Relaxed surfaces of MgSnLi2Se4 (I-42m)

Miller indices refer to the conventional cell with roughly a = 5.8 Å, c = 11.7 Å. A slab's termination, or an adsorbate's site, needn't be the most stable one. Unless it was free, the lattice is the bulk crystal's, which may come from another functional.

A (001) slab (6 Li, 3 Mg, 12 Se and 3 Sn atoms), relaxed in r2SCAN+rVV10:
24
Lattice="5.8216 0 0 0 5.8216 0 0 0 32.1345" pbc="T T F"
Li 0 2.911 7.798
Se 4.201 1.351 8.578
Se 1.621 4.471 8.578
Mg 0 0 10.111
Sn 2.911 2.911 10.125
Se 1.456 1.487 11.647
Se 4.365 4.335 11.647
Li 2.911 0 13.077
Li 0 2.911 13.113
Se 4.381 1.433 14.543
Se 1.44 4.389 14.543
Sn 0 0 16.067
Mg 2.911 2.911 16.067
Se 1.44 1.433 17.592
Se 4.381 4.389 17.592
Li 0 2.911 19.022
Li 2.911 0 19.057
Se 4.365 1.487 20.487
Se 1.456 4.335 20.487
Mg 0 0 22.023
Sn 2.911 2.911 22.01
Se 1.621 1.351 23.556
Se 4.201 4.471 23.556
Li 0 2.911 24.337

A (001) slab (6 Li, 3 Mg, 12 Se and 3 Sn atoms), relaxed in r2SCAN+rVV10 with the first 12 atoms held:
24
Lattice="5.8216 0 0 0 5.8216 0 0 0 30.6896" pbc="T T F"
Se 1.436 1.436 11.653
Se 4.385 4.385 11.653
Li 2.911 0 13.098
Li 0 2.911 13.098
Se 4.347 1.474 14.543
Se 1.474 4.347 14.543
Mg 0 0 16.067
Sn 2.911 2.911 16.067
Se 1.474 1.474 17.591
Se 4.347 4.347 17.591
Li 2.911 0 19.036
Li 0 2.911 19.036
Li 2.911 0 7.404
Li 0 2.911 7.404
Se 4.254 1.567 8.444
Se 1.567 4.254 8.444
Sn 0 0 10.072
Mg 2.911 2.911 10.208
Se 4.384 1.437 20.433
Se 1.437 4.384 20.433
Sn 0 0 21.984
Mg 2.911 2.911 22
Se 1.424 1.424 23.522
Se 4.398 4.398 23.522

A (101) slab (12 Li, 6 Mg, 24 Se and 6 Sn atoms), relaxed in r2SCAN+rVV10 with the first 22 atoms held:
48
Lattice="7.2254 0 0 -2.535 10.6565 0 0 0 30.002" pbc="T T F"
Se 0.095 1.569 11.734
Se 2.441 6.897 11.734
Mg 4.88 1.032 12.387
Mg 0 6.361 12.387
Se 3.628 3.195 13.04
Se -1.253 8.523 13.04
Li 1.267 2.622 13.694
Li 3.613 7.951 13.694
Se 0.065 4.721 14.382
Se 2.41 10.049 14.382
Sn 4.88 4.212 15.001
Sn 0 9.541 15.001
Se 1.282 1.005 15.62
Se 3.628 6.333 15.62
Li 6.148 0.474 16.308
Li 1.267 5.803 16.308
Se 4.976 2.601 16.962
Se 0.095 7.929 16.962
Mg 2.535 2.064 17.615
Mg 4.88 7.393 17.615
Se 1.282 4.227 18.268
Se 3.628 9.555 18.268
Se 1.298 7.611 7.494
Se 6.177 2.327 7.829
Li -0.878 6.991 8.424
Li 3.721 1.858 8.472
Se 2.484 3.867 9.082
Se 4.832 8.89 9.18
Mg 6.319 0.465 9.455
Sn 2.381 8.188 9.571
Sn 0.161 3.435 9.756
Se 1.344 10.598 10.26
Se -1.251 5.435 10.391
Li 3.624 4.769 11.066
Li -1.042 10.04 11.089
Li 1.102 9.04 18.889
Li 6.111 3.752 18.955
Se 2.66 0.537 19.639
Se 4.777 5.938 19.76
Sn 0.214 0.265 20.265
Sn 2.34 5.019 20.417
Mg 3.493 8.09 20.525
Se 1.16 7.286 20.787
Se 6.15 2.252 20.918
Li 3.767 1.839 21.513
Li -1.104 7.101 21.722
Se 4.874 9.284 22.203
Se 2.628 3.804 22.481

A (112) slab (8 Li, 4 Mg, 16 Se and 4 Sn atoms), relaxed in r2SCAN+rVV10 with the first 12 atoms held:
32
Lattice="7.2254 0 0 0 8.2329 0 0 0 27.8754" pbc="T T F"
Mg 2.535 0 11.411
Li 6.148 2.058 11.411
Sn 2.535 4.116 11.411
Li 6.148 6.175 11.411
Se 6.163 2.031 13.926
Se 2.63 4.116 13.949
Se 6.163 6.202 13.926
Se 2.6 0 13.993
Sn 0.19 0 14.795
Li 3.802 2.058 14.795
Mg 0.19 4.116 14.795
Li 3.802 6.175 14.795
Se 3.04 7.574 7.213
Se 6.585 7.25 7.329
Sn 4.94 1.026 7.964
Li 1.144 0.634 8.109
Li 1.316 6.074 8.083
Mg 4.672 6.329 8.769
Se 4.846 4.207 10.343
Se 1.295 2.081 10.435
Se 4.932 0.026 10.59
Se 1.262 6.122 10.559
Se 0.299 0.021 17.304
Se 3.585 2.254 17.322
Se 0.2 4.107 17.341
Se 3.878 6.39 17.573
Li 1.427 6.151 17.947
Mg 5.144 0.415 18.234
Sn 5.016 4.189 18.193
Li 1.103 2.113 18.523
Se 6.35 1.537 20.266
Se 5.263 3.598 20.658

A (211) slab (10 Li, 5 Mg, 20 Se and 5 Sn atoms), relaxed in r2SCAN+rVV10 with the first 16 atoms held:
40
Lattice="7.2254 0 0 0.1898 10.9523 0 0 0 27.9727" pbc="T T F"
Li 6.148 5.496 11.61
Se 3.788 6.291 11.962
Mg 4.88 1.588 12.246
Se 2.44 2.371 12.564
Li 3.802 8.631 12.882
Se 1.442 9.446 13.183
Sn 2.535 4.723 13.518
Se 0.125 5.465 13.819
Li 1.267 0.814 14.154
Se 6.133 1.609 14.505
Mg 0.19 7.858 14.789
Se 4.975 8.641 15.107
Li 6.148 3.949 15.425
Se 3.788 4.764 15.726
Sn 4.88 0.041 16.061
Se 2.47 0.783 16.362
Se 4.787 1.23 7.169
Sn 4.819 3.762 8.003
Se 2.229 3.935 8.512
Li 3.686 10.632 8.528
Mg 6.158 0.99 9.173
Se 1.427 10.931 9.453
Se 7.188 7.069 9.852
Mg 2.174 5.857 10.004
Li 1.357 2.488 10.309
Se 6.073 3.12 10.589
Sn 0.243 9.288 10.965
Se 5.044 10.217 10.994
Li 3.642 7.079 16.641
Se 1.271 7.812 17.143
Mg 2.683 3.176 17.315
Se 0.263 3.82 17.628
Li 1.127 10.232 17.813
Se 6.021 10.931 18.376
Sn 0.208 6.105 18.748
Li 6.015 2.381 18.933
Se 4.766 6.271 18.854
Se 4.117 4.025 19.392
Li 3.191 5.849 20.871
Se 0.856 6.432 21.074
